Relaxed point defects in MgSn2O5 (Cmcm)

Each is one defect in a periodic cell, named by the atoms that it adds and removes. Nearby atoms may have rearranged, and its site needn't be the most stable one. Unless it was free, the lattice is the bulk crystal's, which may come from another functional.

Sb in place of one Sn atom (Mg10O50SbSn19, charge +1), loosely relaxed in r2SCAN:
80
Lattice="0 0 -10.2143 0 10.3191 0 9.8537 5.1596 0" pbc="T T T"
O 0.001 3.146 -9.56
O 3.928 3.145 -9.556
O 1.977 8.312 -9.55
O 5.928 8.303 -9.554
O 7.88 13.471 -9.551
Sn 1.97 3.774 -9.54
Sn 5.905 3.755 -9.535
Sn 0.001 8.912 -9.535
Sn 3.952 8.917 -9.534
Sn 7.887 8.932 -9.54
O 0.001 0.524 -9.019
O 1.977 5.699 -9.033
O 5.932 5.689 -9.04
O 3.923 10.85 -9.04
O 7.88 10.858 -9.034
Mg 0.001 1.949 -7.682
O 1.949 2.836 -7.654
Mg 1.976 7.107 -7.666
Mg 5.919 7.084 -7.665
O 0.001 8.003 -7.654
O 3.954 7.979 -7.656
O 7.906 7.996 -7.653
Mg 3.938 12.245 -7.666
Mg 7.88 12.265 -7.667
O 5.902 13.139 -7.657
O 1.935 5.713 -6.281
O 5.914 5.685 -6.286
O 3.943 10.846 -6.288
O 7.923 10.872 -6.282
O 0.002 0.579 -6.24
Sn 5.907 3.75 -5.792
Sn 1.982 3.782 -5.805
O 1.965 8.335 -5.759
Sn 0.001 8.919 -5.794
Sn 3.949 8.912 -5.791
Sn 7.873 8.94 -5.803
O 7.89 13.492 -5.76
O 0.001 3.118 -5.694
O 3.924 3.134 -5.747
O 5.93 8.294 -5.747
O 1.923 1.945 -4.46
O 7.932 7.105 -4.458
O 3.936 7.153 -4.454
O 5.92 12.312 -4.454
Sb -0.001 1.422 -4.447
Sn 5.904 6.537 -4.425
Sn 1.965 6.56 -4.413
O 0 7.218 -4.423
Sn 3.953 11.695 -4.426
Sn 7.889 11.717 -4.413
O 1.964 4.61 -3.94
O 5.903 4.609 -3.93
O 3.949 9.768 -3.929
O 7.89 9.768 -3.938
O 0.001 9.874 -3.925
O 0.004 2.296 -2.635
O 3.926 2.325 -2.574
Mg 5.907 3.215 -2.552
O 1.97 7.503 -2.553
O 5.928 7.484 -2.573
Mg 3.948 8.375 -2.551
O 7.886 12.662 -2.554
Mg 1.993 3.229 -2.55
Mg 0.001 8.396 -2.549
Mg 7.859 8.387 -2.549
O 1.958 4.631 -1.187
O 5.903 4.619 -1.182
O 0.001 9.791 -1.179
O 3.951 9.779 -1.182
O 7.897 9.79 -1.187
Sn 0.001 1.391 -0.668
O 1.957 2.013 -0.69
Sn 5.919 6.55 -0.688
Sn 1.974 6.563 -0.681
O 0.001 7.176 -0.665
O 3.95 7.165 -0.669
O 7.899 7.172 -0.692
Sn 3.937 11.71 -0.688
Sn 7.881 11.722 -0.682
O 5.906 12.324 -0.671

Sb in place of one Sn atom (Mg10O50SbSn19, charge -1), loosely relaxed in r2SCAN:
80
Lattice="0 0 -10.2143 0 10.3191 0 9.8537 5.1596 0" pbc="T T T"
O 1.964 8.322 -9.554
O 7.891 13.481 -9.554
O 0 3.181 -9.472
O 3.967 3.176 -9.534
Sn 1.982 3.754 -9.511
Sn 5.924 3.776 -9.526
O 5.888 8.335 -9.536
Sn 0.001 8.928 -9.537
Sn 3.932 8.936 -9.527
Sn 7.873 8.913 -9.513
O 1.97 5.696 -9.028
O 5.88 5.705 -9.023
O 9.853 5.694 -9.009
O 3.972 10.865 -9.024
O 7.88 10.855 -9.03
O 2.016 2.796 -7.667
Mg 1.988 7.089 -7.659
Mg 5.888 7.118 -7.655
O 0 7.942 -7.687
O 3.916 7.989 -7.67
O 7.838 7.956 -7.666
Mg 7.869 12.249 -7.661
Mg 3.967 12.278 -7.656
O 5.94 13.151 -7.667
Mg 9.853 7.12 -7.639
O 0.003 0.492 -6.292
O 2.03 5.692 -6.285
O 5.893 5.712 -6.287
O 3.968 10.873 -6.287
O 7.828 10.854 -6.287
O -0.001 3.237 -5.928
O 3.975 3.189 -5.806
Sn 1.976 3.752 -5.799
Sn 5.922 3.783 -5.795
O 1.98 8.301 -5.785
O 5.878 8.347 -5.807
Sn 0.004 8.861 -5.829
Sn 3.934 8.945 -5.798
Sn 7.876 8.914 -5.797
O 7.879 13.465 -5.778
O 2.046 2.033 -4.474
O 0.001 7.093 -4.483
O 7.803 7.204 -4.467
Sb 0.004 1.306 -4.391
Sn 1.977 6.542 -4.423
Sn 5.883 6.575 -4.42
O 3.931 7.182 -4.421
Sn 3.972 11.734 -4.42
Sn 7.878 11.704 -4.424
O 5.924 12.343 -4.422
O 0.025 9.649 -3.968
O 1.969 4.618 -3.926
O 5.911 4.635 -3.926
O 3.941 9.795 -3.927
O 7.881 9.782 -3.925
O 3.948 2.35 -2.527
Mg 1.955 3.227 -2.533
Mg 5.917 3.233 -2.548
O 1.961 7.487 -2.548
O 5.903 7.507 -2.524
Mg 0.004 8.347 -2.524
Mg 3.937 8.391 -2.549
Mg 7.898 8.384 -2.537
O 7.895 12.651 -2.549
O -0.001 2.507 -2.327
O 2.015 4.624 -1.159
O 5.93 4.635 -1.173
O 0.001 9.802 -1.177
O 3.927 9.796 -1.174
O 7.845 9.783 -1.161
Sn 1.974 6.551 -0.675
Sn 5.899 6.571 -0.667
O 0 7.155 -0.661
O 3.93 7.174 -0.657
Sn 3.955 11.731 -0.668
Sn 7.881 11.71 -0.677
O 5.924 12.333 -0.659
Sn 0.001 1.429 -0.633
O 1.999 1.998 -0.593
O 7.856 7.157 -0.591
